Relaxed crystal structures

CePdGa6 (P4/mmm), relaxed in PBE:
{"group": "P4/mmm", "cell": {"a": 4.394, "c": 7.9}, "sites": [["Ce", "1a", 0, 0, 0], ["Pd", "1b", 0, 0, 0.5], ["Ga", "4i", 0, 0.5, 0.3264], ["Ga", "2h", 0.5, 0.5, 0.1509]]}
